Relaxed crystal structures

Mg2ScCr3Se8 (R-3m), relaxed in r2SCAN:
{"group": "R-3m", "cell": {"a": 7.665, "c": 18.763}, "sites": [["Mg", "6c", 0, 0, 0.3759], ["Sc", "3a", 0, 0, 0], ["Cr", "9d", 0.5, 0, 0.5], ["Se", "6c", 0, 0, 0.2376], ["Se", "18h", 0.1549, 0.8451, 0.0915]]}

Mg2Mn3CrO8 (C2/m), relaxed in r2SCAN:
{"group": "C2/m", "cell": {"a": 10.003, "b": 6.063, "c": 6.081, "beta": 126.51}, "sites": [["Mg", "4i", 0.3769, 0, 0.1216], ["Mn", "2a", 0, 0, 0], ["Mn", "4f", 0.25, 0.25, 0.5], ["Cr", "2c", 0, 0, 0.5], ["O", "4i", 0.2318, 0, 0.2343], ["O", "4i", 0.2481, 0, 0.7156], ["O", "8j", 0.0132, 0.2273, 0.2744]]}

Mg2NiMn3O8 (C2/m), relaxed in r2SCAN:
{"group": "C2/m", "cell": {"a": 10.111, "b": 5.942, "c": 5.97, "beta": 125.25}, "sites": [["Mg", "4i", 0.3749, 0, 0.1022], ["Mn", "2a", 0, 0, 0], ["Mn", "4f", 0.25, 0.25, 0.5], ["Ni", "2c", 0, 0, 0.5], ["O", "4i", 0.2286, 0, 0.2135], ["O", "4i", 0.2454, 0, 0.6984], ["O", "8j", 0.0143, 0.2247, 0.2469]]}

CuMg2Mn3O8 (C2/m), relaxed in r2SCAN:
{"group": "C2/m", "cell": {"a": 10.309, "b": 5.906, "c": 5.849, "beta": 124.18}, "sites": [["Mg", "4i", 0.3786, 0, 0.1134], ["Mn", "2a", 0, 0, 0], ["Mn", "4f", 0.25, 0.25, 0.5], ["Cu", "2c", 0, 0, 0.5], ["O", "4i", 0.223, 0, 0.2069], ["O", "4i", 0.2639, 0, 0.7122], ["O", "8j", 0.0149, 0.2217, 0.257]]}

Mg2ZnMn3O8 (C2/m), relaxed in r2SCAN:
{"group": "C2/m", "cell": {"a": 10.167, "b": 5.966, "c": 6.018, "beta": 125.69}, "sites": [["Mg", "4i", 0.3753, 0, 0.1009], ["Mn", "2a", 0, 0, 0], ["Mn", "4f", 0.25, 0.25, 0.5], ["Zn", "2c", 0, 0, 0.5], ["O", "4i", 0.2291, 0, 0.2125], ["O", "4i", 0.2468, 0, 0.6985], ["O", "8j", 0.0152, 0.2263, 0.2443]]}

Mg2Mn3ReO8 (C2/m), relaxed in r2SCAN:
{"group": "C2/m", "cell": {"a": 10.392, "b": 6.059, "c": 6.071, "beta": 124.48}, "sites": [["Mg", "4i", 0.3771, 0, 0.601], ["Mn", "2a", 0, 0, 0], ["Mn", "4e", 0.25, 0.25, 0], ["Re", "2c", 0, 0, 0.5], ["O", "4i", 0.2345, 0, 0.7169], ["O", "4i", 0.2471, 0, 0.1979], ["O", "8j", 0.0182, 0.237, 0.7514]]}

Mg2Mn3CrO8 (P-1), relaxed in r2SCAN:
{"group": "P-1", "cell": {"a": 5.815, "b": 5.862, "c": 5.985, "alpha": 60.78, "beta": 61.1, "gamma": 89.69}, "sites": [["Mg", "2i", 0.3743, 0.6182, 0.2505], ["Mn", "1a", 0, 0, 0], ["Mn", "1c", 0, 0.5, 0], ["Mn", "1f", 0.5, 0, 0.5], ["Cr", "1b", 0, 0, 0.5], ["O", "2i", 0.2063, 0.7477, 0.0108], ["O", "2i", 0.2226, 0.2596, 0.0439], ["O", "2i", 0.2342, 0.2091, 0.541], ["O", "2i", 0.2668, 0.7849, 0.4892]]}

CuMg2Mn3O8 (Cm), relaxed in r2SCAN:
{"group": "Cm", "cell": {"a": 10.304, "b": 5.763, "c": 5.829, "beta": 123.89}, "sites": [["Mg", "2a", 0.375, 0, 0.102], ["Cu", "2a", 0.6069, 0, 0.8532], ["Mn", "2a", -0.0084, 0, -0.021], ["Mn", "4b", 0.2387, 0.2523, 0.4772], ["Mg", "2a", -0.0107, 0, 0.4779], ["O", "2a", 0.2481, 0, 0.2658], ["O", "2a", 0.7267, 0, 0.6824], ["O", "2a", 0.2301, 0, 0.691], ["O", "2a", 0.7459, 0, 0.2649], ["O", "4b", 0.0127, 0.2298, 0.2388], ["O", "4b", 0.9595, 0.2288, 0.7144]]}

Mg2CoMn3O8 (C2/m), relaxed in r2SCAN:
{"group": "C2/m", "cell": {"a": 10.128, "b": 5.959, "c": 6.032, "beta": 125.85}, "sites": [["Mg", "4i", 0.3751, 0, 0.1021], ["Mn", "2a", 0, 0, 0], ["Mn", "4f", 0.25, 0.25, 0.5], ["Co", "2c", 0, 0, 0.5], ["O", "4i", 0.231, 0, 0.2169], ["O", "4i", 0.2466, 0, 0.6992], ["O", "8j", 0.0145, 0.2243, 0.244]]}

Mg2NiMn3O8 (C2/m), relaxed in r2SCAN:
{"group": "C2/m", "cell": {"a": 10.18, "b": 5.811, "c": 6.006, "beta": 124.72}, "sites": [["Mg", "2b", 0, 0.5, 0], ["Mg", "2c", 0, 0, 0.5], ["Mn", "2a", 0, 0, 0], ["Mn", "4f", 0.25, 0.25, 0.5], ["Ni", "2d", 0, 0.5, 0.5], ["O", "4i", 0.2548, 0, 0.2962], ["O", "4i", 0.2483, 0, 0.7069], ["O", "8j", 0.0233, 0.2507, 0.2738]]}

Mg2NiMn3O8 (Cm), relaxed in r2SCAN:
{"group": "Cm", "cell": {"a": 10.265, "b": 5.821, "c": 5.853, "beta": 124.56}, "sites": [["Mg", "2a", 0.37, 0, 0.12], ["Mn", "2a", 0.5967, 0, 0.8551], ["Ni", "2a", -0.0166, 0, -0.0097], ["Mn", "4b", 0.2327, 0.2496, 0.4867], ["Mg", "2a", -0.0162, 0, 0.4871], ["O", "2a", 0.232, 0, 0.2657], ["O", "2a", 0.7348, 0, 0.7106], ["O", "2a", 0.2295, 0, 0.7043], ["O", "2a", 0.7371, 0, 0.2744], ["O", "4b", 0.0102, 0.2367, 0.2635], ["O", "4b", 0.9534, 0.235, 0.7103]]}

Mg2NiMn3O8 (P-1), relaxed in r2SCAN:
{"group": "P-1", "cell": {"a": 5.813, "b": 5.77, "c": 5.962, "alpha": 60.76, "beta": 61.63, "gamma": 90.41}, "sites": [["Mg", "2i", 0.3742, 0.6216, 0.2657], ["Mn", "1a", 0, 0, 0], ["Mn", "1c", 0, 0.5, 0], ["Mn", "1f", 0.5, 0, 0.5], ["Ni", "1b", 0, 0, 0.5], ["O", "2i", 0.21, 0.7429, 0.0168], ["O", "2i", 0.2156, 0.2359, 0.0188], ["O", "2i", 0.2358, 0.2085, 0.5596], ["O", "2i", 0.2564, 0.7715, 0.5144]]}
